Relaxed surfaces of Zn2HgTe3 (Cc)

Miller indices refer to the conventional cell with roughly a = 7.6 Å, b = 13.2 Å, c = 7.7 Å, beta = 109.7°. A slab's termination, or an adsorbate's site, needn't be the most stable one. Unless it was free, the lattice is the bulk crystal's, which may come from another functional.

A (010) slab with O added as an adsorbate (4 Hg, 1 O, 12 Te and 8 Zn atoms), relaxed in r2SCAN+rVV10 with the first 16 atoms held:
25
Lattice="7.6047 0 0 2.5101 7.1863 0 0 0 25.3089" pbc="T T F"
Te 7.603 2.852 5.7
Te 5.202 6.27 5.766
Hg 0.294 0.233 6.528
Zn 5.361 3.815 6.512
Zn 8.779 3.551 7.929
Te 3.659 2.615 8.023
Zn 6.236 7.135 8.006
Te 8.7 6.177 8.316
Te 7.606 2.58 10.121
Te 4.973 6.395 10.244
Hg 4.98 3.582 10.364
Zn 10.043 7.146 10.391
Hg 8.782 3.582 12.444
Zn 6.241 7.146 12.418
Te 8.776 6.395 12.565
Te 3.804 2.58 12.688
Te 4.977 6.319 14.583
Te 7.39 2.621 14.827
Zn 4.968 3.709 14.771
Zn 10.04 7.134 14.826
O 3.488 3.291 15.963
Zn 1.64 3.865 16.085
Hg 4.147 0.062 16.646
Te 9.175 6.186 17.102
Te 3.663 2.485 17.803

A (010) slab with O added as an adsorbate (4 Hg, 1 O, 12 Te and 8 Zn atoms), relaxed in r2SCAN+rVV10 with the first 16 atoms held:
25
Lattice="7.6047 0 0 2.5101 7.1863 0 0 0 25.3089" pbc="T T F"
Te 7.603 2.852 5.7
Te 5.202 6.27 5.766
Hg 0.294 0.233 6.528
Zn 5.361 3.815 6.512
Zn 8.779 3.551 7.929
Te 3.659 2.615 8.023
Zn 6.236 7.135 8.006
Te 8.7 6.177 8.316
Te 7.606 2.58 10.121
Te 4.973 6.395 10.244
Hg 4.98 3.582 10.364
Zn 10.043 7.146 10.391
Hg 8.782 3.582 12.444
Zn 6.241 7.146 12.418
Te 8.776 6.395 12.565
Te 3.804 2.58 12.688
Te 4.982 6.182 14.533
Te 7.398 2.591 14.735
Zn 2.495 7.117 14.795
Zn 4.915 3.536 14.881
Hg 4.375 0.076 16.225
Zn 8.878 3.747 16.464
Te 9.27 6.163 17.073
Te 4.206 2.635 17.251
O 2.291 2.528 17.43

A (010) slab with O added as an adsorbate (4 Hg, 1 O, 12 Te and 8 Zn atoms), relaxed in r2SCAN+rVV10 with the first 16 atoms held:
25
Lattice="7.6047 0 0 2.5101 7.1863 0 0 0 25.3089" pbc="T T F"
Te 7.603 2.852 5.7
Te 5.202 6.27 5.766
Hg 0.294 0.233 6.528
Zn 5.361 3.815 6.512
Zn 8.779 3.551 7.929
Te 3.659 2.615 8.023
Zn 6.236 7.135 8.006
Te 8.7 6.177 8.316
Te 7.606 2.58 10.121
Te 4.973 6.395 10.244
Hg 4.98 3.582 10.364
Zn 10.043 7.146 10.391
Hg 8.782 3.582 12.444
Zn 6.241 7.146 12.418
Te 8.776 6.395 12.565
Te 3.804 2.58 12.688
Te 4.785 6.097 14.367
Zn 7.555 0.124 14.79
Te 7.48 2.783 14.848
Zn 4.891 3.48 14.913
Hg 6.605 6.858 16.209
Zn 1.54 4.166 16.299
O 2.807 1.269 17.007
Te 9.076 6.593 17.119
Te 3.635 2.995 17.177

A (010) slab with O added as an adsorbate (4 Hg, 1 O, 12 Te and 8 Zn atoms), relaxed in r2SCAN+rVV10 with the first 16 atoms held:
25
Lattice="7.6047 0 0 2.5101 7.1863 0 0 0 25.3089" pbc="T T F"
Te 7.603 2.852 5.7
Te 5.202 6.27 5.766
Hg 0.294 0.233 6.528
Zn 5.361 3.815 6.512
Zn 8.779 3.551 7.929
Te 3.659 2.615 8.023
Zn 6.236 7.135 8.006
Te 8.7 6.177 8.316
Te 7.606 2.58 10.121
Te 4.973 6.395 10.244
Hg 4.98 3.582 10.364
Zn 10.043 7.146 10.391
Hg 8.782 3.582 12.444
Zn 6.241 7.146 12.418
Te 8.776 6.395 12.565
Te 3.804 2.58 12.688
Te 4.541 5.952 13.934
Te 7.46 2.467 14.757
Zn 10.014 7.071 14.828
Zn 4.993 3.188 15.196
O 5.279 5.102 15.579
Zn 1.693 3.365 16.267
Hg 6.758 6.628 16.457
Te 9.315 5.832 17.013
Te 3.703 2.047 17.154

A (010) slab (4 Hg, 12 Te and 8 Zn atoms), relaxed in r2SCAN+rVV10 with the first 16 atoms held:
24
Lattice="7.6047 0 0 2.5101 7.1863 0 0 0 25.3089" pbc="T T F"
Te 7.603 2.852 5.7
Te 5.202 6.27 5.766
Hg 0.294 0.233 6.528
Zn 5.361 3.815 6.512
Zn 8.779 3.551 7.929
Te 3.659 2.615 8.023
Zn 6.236 7.135 8.006
Te 8.7 6.177 8.316
Te 7.606 2.58 10.121
Te 4.973 6.395 10.244
Hg 4.98 3.582 10.364
Zn 10.043 7.146 10.391
Hg 8.782 3.582 12.444
Zn 6.241 7.146 12.418
Te 8.776 6.395 12.565
Te 3.804 2.58 12.688
Te 4.898 6.178 14.498
Te 7.46 2.616 14.786
Zn 10.036 7.136 14.804
Zn 4.972 3.549 14.883
Hg 4.083 0.22 16.316
Zn 1.557 3.813 16.299
Te 9.009 6.269 17.046
Te 3.801 2.854 17.114

A (010) slab with S added as an adsorbate (4 Hg, 1 S, 12 Te and 8 Zn atoms), relaxed in r2SCAN+rVV10 with the first 16 atoms held:
25
Lattice="7.6047 0 0 2.5101 7.1863 0 0 0 25.3089" pbc="T T F"
Te 7.603 2.852 5.7
Te 5.202 6.27 5.766
Hg 0.294 0.233 6.528
Zn 5.361 3.815 6.512
Zn 8.779 3.551 7.929
Te 3.659 2.615 8.023
Zn 6.236 7.135 8.006
Te 8.7 6.177 8.316
Te 7.606 2.58 10.121
Te 4.973 6.395 10.244
Hg 4.98 3.582 10.364
Zn 10.043 7.146 10.391
Hg 8.782 3.582 12.444
Zn 6.241 7.146 12.418
Te 8.776 6.395 12.565
Te 3.804 2.58 12.688
Zn 7.584 0.073 14.648
Te 4.985 6.266 14.591
Te 7.403 2.723 14.792
Zn 4.824 3.603 14.919
Hg 4.301 0.325 16.425
Zn 1.301 2.117 16.828
Te 9.216 6.285 16.947
Te 3.718 2.908 17.19
S 0.362 0.664 18.262

A (010) slab with S added as an adsorbate (4 Hg, 1 S, 12 Te and 8 Zn atoms), relaxed in r2SCAN+rVV10 with the first 16 atoms held:
25
Lattice="7.6047 0 0 2.5101 7.1863 0 0 0 25.3089" pbc="T T F"
Te 7.603 2.852 5.7
Te 5.202 6.27 5.766
Hg 0.294 0.233 6.528
Zn 5.361 3.815 6.512
Zn 8.779 3.551 7.929
Te 3.659 2.615 8.023
Zn 6.236 7.135 8.006
Te 8.7 6.177 8.316
Te 7.606 2.58 10.121
Te 4.973 6.395 10.244
Hg 4.98 3.582 10.364
Zn 10.043 7.146 10.391
Hg 8.782 3.582 12.444
Zn 6.241 7.146 12.418
Te 8.776 6.395 12.565
Te 3.804 2.58 12.688
Te 4.904 6.125 14.448
Zn 7.553 0.032 14.71
Te 7.506 2.671 14.819
Zn 4.963 3.487 14.91
Zn 1.589 3.794 16.467
Hg 3.769 0.066 16.565
S 2.299 6.057 16.703
Te 3.858 2.74 17.157
Te 7.925 5.598 18.119

A (010) slab with S added as an adsorbate (4 Hg, 1 S, 12 Te and 8 Zn atoms), relaxed in r2SCAN+rVV10 with the first 16 atoms held:
25
Lattice="7.6047 0 0 2.5101 7.1863 0 0 0 25.3089" pbc="T T F"
Te 7.603 2.852 5.7
Te 5.202 6.27 5.766
Hg 0.294 0.233 6.528
Zn 5.361 3.815 6.512
Zn 8.779 3.551 7.929
Te 3.659 2.615 8.023
Zn 6.236 7.135 8.006
Te 8.7 6.177 8.316
Te 7.606 2.58 10.121
Te 4.973 6.395 10.244
Hg 4.98 3.582 10.364
Zn 10.043 7.146 10.391
Hg 8.782 3.582 12.444
Zn 6.241 7.146 12.418
Te 8.776 6.395 12.565
Te 3.804 2.58 12.688
Te 5.039 6.189 14.597
Zn 2.578 7.142 14.643
Te 7.511 2.646 14.83
Zn 4.967 3.526 14.868
Zn 1.634 3.947 16.291
Te 8.896 6.435 16.857
Hg 2.383 0.658 17.069
Te 3.823 2.94 17.171
S 3.164 6.681 18.349

A (010) slab with S added as an adsorbate (4 Hg, 1 S, 12 Te and 8 Zn atoms), relaxed in r2SCAN+rVV10 with the first 16 atoms held:
25
Lattice="7.6047 0 0 2.5101 7.1863 0 0 0 25.3089" pbc="T T F"
Te 7.603 2.852 5.7
Te 5.202 6.27 5.766
Hg 0.294 0.233 6.528
Zn 5.361 3.815 6.512
Zn 8.779 3.551 7.929
Te 3.659 2.615 8.023
Zn 6.236 7.135 8.006
Te 8.7 6.177 8.316
Te 7.606 2.58 10.121
Te 4.973 6.395 10.244
Hg 4.98 3.582 10.364
Zn 10.043 7.146 10.391
Hg 8.782 3.582 12.444
Zn 6.241 7.146 12.418
Te 8.776 6.395 12.565
Te 3.804 2.58 12.688
Te 4.876 6.216 14.461
Te 7.487 2.555 14.746
Zn 5.023 3.569 14.796
Zn 9.98 7.068 14.842
Zn 1.427 3.561 16.573
Hg 6.472 7.153 16.561
Te 8.964 6.145 17.104
Te 4.373 3.65 17.308
S 2.654 1.953 17.726

A (010) slab (4 Hg, 12 Te and 8 Zn atoms), relaxed in r2SCAN+rVV10 with the first 16 atoms held:
24
Lattice="7.6047 0 0 2.5101 7.1863 0 0 0 25.3089" pbc="T T F"
Te 7.603 2.852 5.7
Te 5.202 6.27 5.766
Hg 0.294 0.233 6.528
Zn 5.361 3.815 6.512
Zn 8.779 3.551 7.929
Te 3.659 2.615 8.023
Zn 6.236 7.135 8.006
Te 8.7 6.177 8.316
Te 7.606 2.58 10.121
Te 4.973 6.395 10.244
Hg 4.98 3.582 10.364
Zn 10.043 7.146 10.391
Hg 8.782 3.582 12.444
Zn 6.241 7.146 12.418
Te 8.776 6.395 12.565
Te 3.804 2.58 12.688
Te 5.099 6.315 14.645
Zn 2.533 7.183 14.605
Te 7.477 2.707 14.809
Zn 4.869 3.637 14.859
Zn 1.645 1.253 16.334
Te 3.492 2.92 17.086
Hg 5.44 1.145 17.307
Te 2.383 6.666 17.302
